Relaxed structures: P21/c NdS2(011) on Pnma AlO2H(100)

1 cell of NdS2(011) on 6 of AlO2H(100), with [100] along [010]; the film is strained by +5.0% and −3.1% in the plane and −0.5% along its normal. The learned potential PET-MAD placed the film on the substrate, for up to three pairs of terminations. DFT then relaxed up to 6 Å on each side of the interface, with the rest of the substrate held and the rest of the film rigid, and the same atoms of each slab alone.

The interface (48 Al, 48 H, 28 Nd, 96 O and 56 S atoms), relaxed in r2SCAN+rVV10:
276
Lattice="8.5021 0 0 0 8.719 0 0 0 57.6" pbc="T T F"
O 0.71 0.562 6.619
O 3.544 0.562 6.619
O 6.378 0.562 6.619
H 0.71 1.529 6.586
H 3.545 1.529 6.586
H 6.378 1.529 6.586
O 0.71 4.921 6.619
O 3.544 4.921 6.619
O 6.378 4.921 6.619
H 0.71 5.888 6.586
H 3.545 5.888 6.586
H 6.378 5.888 6.586
Al 2.126 4.172 7.625
Al 4.96 4.172 7.625
Al 7.795 4.172 7.625
Al 2.126 8.532 7.625
Al 4.96 8.532 7.625
Al 7.795 8.532 7.625
O 0.709 3.039 8.034
O 3.543 3.039 8.034
O 6.377 3.039 8.034
O 0.709 7.399 8.034
O 3.543 7.399 8.034
O 6.377 7.399 8.034
O 2.126 0.897 9.066
O 4.96 0.897 9.066
O 7.794 0.897 9.066
O 2.126 5.257 9.066
O 4.96 5.257 9.066
O 7.794 5.257 9.066
Al 0.709 1.977 9.535
Al 3.543 1.977 9.535
Al 6.377 1.977 9.535
Al 0.709 6.336 9.535
Al 3.543 6.336 9.535
Al 6.377 6.336 9.535
H 2.124 3.987 10.07
H 4.958 3.987 10.07
H 7.793 3.987 10.07
H 2.124 8.346 10.07
H 4.958 8.346 10.07
H 7.793 8.346 10.07
O 2.126 3.042 10.39
O 4.96 3.042 10.39
O 7.794 3.042 10.39
O 2.126 7.401 10.39
O 4.96 7.401 10.39
O 7.794 7.401 10.39
O 0.709 1.313 11.409
O 3.542 1.313 11.409
O 6.377 1.313 11.409
O 0.709 5.672 11.409
O 3.542 5.672 11.409
O 6.377 5.672 11.409
H 0.709 0.367 11.75
H 3.542 0.367 11.75
H 6.377 0.367 11.75
H 0.709 4.727 11.75
H 3.542 4.727 11.75
H 6.377 4.727 11.75
Al 2.126 2.384 12.245
Al 4.96 2.384 12.245
Al 7.794 2.384 12.245
Al 2.126 6.743 12.245
Al 4.96 6.743 12.245
Al 7.794 6.743 12.245
O 0.709 3.457 12.759
O 3.542 3.457 12.759
O 6.377 3.457 12.759
O 0.709 7.817 12.759
O 3.542 7.817 12.759
O 6.377 7.817 12.759
O 2.126 1.278 13.736
O 4.96 1.278 13.736
O 7.794 1.278 13.736
O 2.126 5.637 13.736
O 4.96 5.637 13.736
O 7.794 5.637 13.736
Al 0.709 0.204 14.25
Al 3.542 0.204 14.25
Al 6.377 0.204 14.25
Al 0.709 4.564 14.25
Al 3.542 4.564 14.25
Al 6.377 4.564 14.25
H 2.126 2.547 14.745
H 4.96 2.547 14.745
H 7.794 2.547 14.745
H 2.126 6.907 14.745
H 4.96 6.907 14.745
H 7.794 6.907 14.745
O 2.126 3.492 15.087
O 4.96 3.492 15.087
O 7.794 3.492 15.087
O 2.126 7.852 15.087
O 4.96 7.852 15.087
O 7.794 7.852 15.087
O 0.709 0.867 16.098
O 3.542 0.867 16.098
O 6.377 0.867 16.098
O 0.709 5.227 16.098
O 3.542 5.227 16.098
O 6.377 5.227 16.098
H 0.709 1.812 16.439
H 3.542 1.812 16.439
H 6.377 1.812 16.439
H 0.709 6.172 16.439
H 3.542 6.172 16.439
H 6.377 6.172 16.439
Al 2.126 4.155 16.934
Al 4.96 4.155 16.934
Al 7.794 4.155 16.934
Al 2.126 8.515 16.934
Al 4.96 8.515 16.934
Al 7.794 8.515 16.934
O 0.709 3.082 17.448
O 3.542 3.082 17.448
O 6.377 3.082 17.448
O 0.709 7.441 17.448
O 3.542 7.441 17.448
O 6.377 7.441 17.448
O 2.126 0.902 18.425
O 4.96 0.902 18.425
O 7.794 0.902 18.425
O 2.126 5.262 18.425
O 4.96 5.262 18.425
O 7.794 5.262 18.425
Al 0.709 1.976 18.939
Al 3.542 1.976 18.939
Al 6.377 1.976 18.939
Al 0.709 6.335 18.939
Al 3.542 6.335 18.939
Al 6.377 6.335 18.939
H 2.126 3.992 19.434
H 4.96 3.992 19.434
H 7.794 3.992 19.434
H 2.126 8.351 19.434
H 4.96 8.351 19.434
H 7.794 8.351 19.434
O 2.126 3.047 19.775
O 4.96 3.047 19.775
O 7.794 3.047 19.775
O 2.126 7.406 19.775
O 4.96 7.406 19.775
O 7.794 7.406 19.775
O 0.72 1.31 20.765
O 3.544 1.306 20.794
O 6.363 1.314 20.779
O 0.718 5.665 20.787
O 3.534 5.668 20.797
O 6.367 5.671 20.773
H 0.712 0.363 21.051
H 3.527 0.362 21.104
H 6.389 0.374 21.103
H 0.698 4.719 21.101
H 3.558 4.725 21.113
H 6.361 4.73 21.103
Al 2.126 2.383 21.612
Al 7.778 2.393 21.64
Al 4.957 6.74 21.63
Al 4.961 2.356 21.682
Al 2.124 6.692 21.69
Al 7.787 6.721 21.65
O 0.711 3.44 22.12
O 6.353 3.446 22.146
O 0.721 7.773 22.144
O 6.375 7.795 22.149
O 3.543 3.432 22.16
O 3.522 7.79 22.174
O 7.789 1.257 23.029
O 4.968 1.233 23.148
O 2.124 1.312 23.116
O 7.782 5.62 23.071
O 4.945 5.668 23.106
O 2.117 5.604 23.198
Al 0.672 0.197 23.5
Al 3.571 0.182 23.606
Al 6.396 0.188 23.588
Al 0.671 4.523 23.579
Al 3.535 4.522 23.61
Al 6.365 4.553 23.593
H 2.115 2.69 24.123
H 4.983 6.996 24.187
O 2.075 3.568 24.587
O 7.768 3.843 24.562
O 4.969 7.908 24.591
O 4.937 3.97 24.664
O 2.087 8.371 24.674
O 7.825 8.353 24.67
H 4.907 3.221 25.293
H 2.063 7.609 25.283
H 7.842 7.602 25.304
H 7.704 3.333 25.394
S 4.429 1.537 26.549
Nd 1.695 1.428 26.631
S 7.549 6.018 26.777
Nd 5.096 7.631 27.28
S 7.777 2.922 27.4
S 2.216 7.551 27.487
S 7.709 0.841 27.922
S 4.296 5.01 28.293
Nd 1.281 5.005 28.438
S 7.498 6.867 28.71
Nd 5.276 2.422 29.129
S 2.222 2.402 29.23
Nd 1.331 8.528 30
S 4.418 8.544 30.019
S 7.559 4.095 30.4
Nd 5.142 5.938 30.819
S 2.115 5.886 30.939
S 7.501 1.259 31.183
S 7.521 7.852 31.558
S 4.366 3.261 31.841
Nd 1.334 3.186 31.914
S 7.489 5.025 32.319
S 2.158 0.623 32.739
Nd 5.199 0.626 32.84
Nd 1.318 6.763 33.484
S 4.361 6.766 33.582
S 7.536 2.363 34.003
Nd 5.187 4.201 34.415
S 2.152 4.13 34.486
S 7.491 8.216 34.78
S 7.528 6.143 35.144
S 4.365 1.506 35.431
Nd 1.333 1.431 35.504
S 7.488 3.27 35.909
S 2.158 7.586 36.329
Nd 5.198 7.59 36.43
Nd 1.317 5.008 37.074
S 4.36 5.011 37.172
S 7.535 0.608 37.593
Nd 5.186 2.446 38.005
S 2.151 2.374 38.075
S 7.491 6.461 38.37
S 7.528 4.388 38.734
S 4.364 8.47 39.021
Nd 1.333 8.395 39.094
S 7.488 1.515 39.499
S 2.157 5.831 39.918
Nd 5.197 5.835 40.02
Nd 1.317 3.253 40.663
S 4.359 3.256 40.761
S 7.535 7.572 41.182
Nd 5.186 0.691 41.594
S 2.151 0.619 41.665
S 7.49 4.706 41.96
S 7.527 2.633 42.324
S 4.364 6.715 42.611
Nd 1.332 6.639 42.683
S 7.487 8.479 43.089
S 2.157 4.076 43.508
Nd 5.197 4.08 43.61
Nd 1.316 1.498 44.253
S 4.359 1.5 44.351
S 7.534 5.817 44.772
Nd 5.185 7.654 45.184
S 2.15 7.583 45.255
S 7.49 2.951 45.55
S 7.512 0.878 45.996
S 4.441 4.941 46.236
Nd 1.402 4.887 46.305
S 7.483 6.686 46.712
S 2.087 2.252 47.161
Nd 5.179 2.298 47.185
S 4.349 8.403 48.011
Nd 1.246 8.351 48.162
S 7.52 3.891 48.476
Nd 5.31 5.785 48.826
S 2.233 5.78 48.901
S 7.369 1.09 49.411
Nd 1.464 3.161 49.85
S 4.362 3.229 49.875
S 7.261 7.798 50.096
S 7.474 4.53 50.459
Nd 4.817 0.677 50.599
S 2.123 0.593 50.816

The strained slab of P21/c NdS2(011) alone (28 Nd and 56 S atoms), relaxed in r2SCAN+rVV10:
84
Lattice="8.5021 0 0 0 8.719 0 0 0 38.4" pbc="T T F"
S 4.355 1.418 7.133
Nd 1.66 1.339 7.364
S 7.424 6.191 7.431
S 7.755 2.966 7.776
S 2.084 7.507 8.063
Nd 4.97 7.595 8.11
S 7.607 0.952 8.492
S 4.172 4.962 8.973
Nd 1.087 4.974 9.064
S 7.414 6.882 9.416
Nd 5.188 2.401 9.69
S 2.131 2.357 9.88
Nd 1.226 8.462 10.644
S 4.32 8.503 10.702
S 7.464 4.028 11.044
Nd 5.044 5.861 11.501
S 2.015 5.827 11.587
S 7.423 1.179 11.826
S 7.439 7.786 12.245
S 4.283 3.193 12.498
Nd 1.252 3.117 12.571
S 7.407 4.957 12.976
S 2.076 0.554 13.396
Nd 5.116 0.558 13.497
Nd 1.236 6.695 14.141
S 4.278 6.697 14.239
S 7.454 2.294 14.66
S 2.07 4.061 15.142
Nd 5.105 4.132 15.072
S 7.409 8.148 15.437
S 7.446 6.074 15.801
S 4.283 1.438 16.088
Nd 1.251 1.362 16.161
S 7.406 3.201 16.566
S 2.076 7.518 16.985
Nd 5.116 7.522 17.087
Nd 1.235 4.94 17.73
S 4.278 4.942 17.829
S 7.453 0.539 18.249
S 2.069 2.306 18.732
Nd 5.104 2.377 18.662
S 7.409 6.392 19.027
S 7.446 4.319 19.391
S 4.282 8.402 19.678
Nd 1.251 8.326 19.75
S 7.405 1.446 20.156
S 2.075 5.763 20.575
Nd 5.115 5.766 20.677
Nd 1.234 3.185 21.32
S 4.277 3.187 21.418
S 7.453 7.503 21.839
S 2.069 0.551 22.322
Nd 5.104 0.622 22.251
S 7.408 4.637 22.617
S 7.445 2.564 22.981
Nd 1.25 6.571 23.34
S 4.282 6.647 23.268
S 7.405 8.41 23.745
S 2.075 4.008 24.165
Nd 5.115 4.011 24.267
Nd 1.234 1.43 24.91
S 4.277 1.432 25.008
S 7.452 5.748 25.429
Nd 5.103 7.586 25.841
S 2.068 7.515 25.912
S 7.407 2.882 26.207
S 7.43 0.81 26.653
S 4.359 4.873 26.893
Nd 1.32 4.819 26.962
S 7.401 6.617 27.369
S 2.005 2.183 27.819
Nd 5.097 2.23 27.842
S 4.267 8.335 28.668
Nd 1.164 8.283 28.819
S 7.437 3.823 29.133
Nd 5.227 5.716 29.483
S 2.15 5.712 29.558
S 7.287 1.021 30.068
Nd 1.381 3.093 30.507
S 4.28 3.161 30.532
S 7.179 7.729 30.753
S 7.392 4.462 31.115
Nd 4.735 0.609 31.256
S 2.041 0.525 31.473
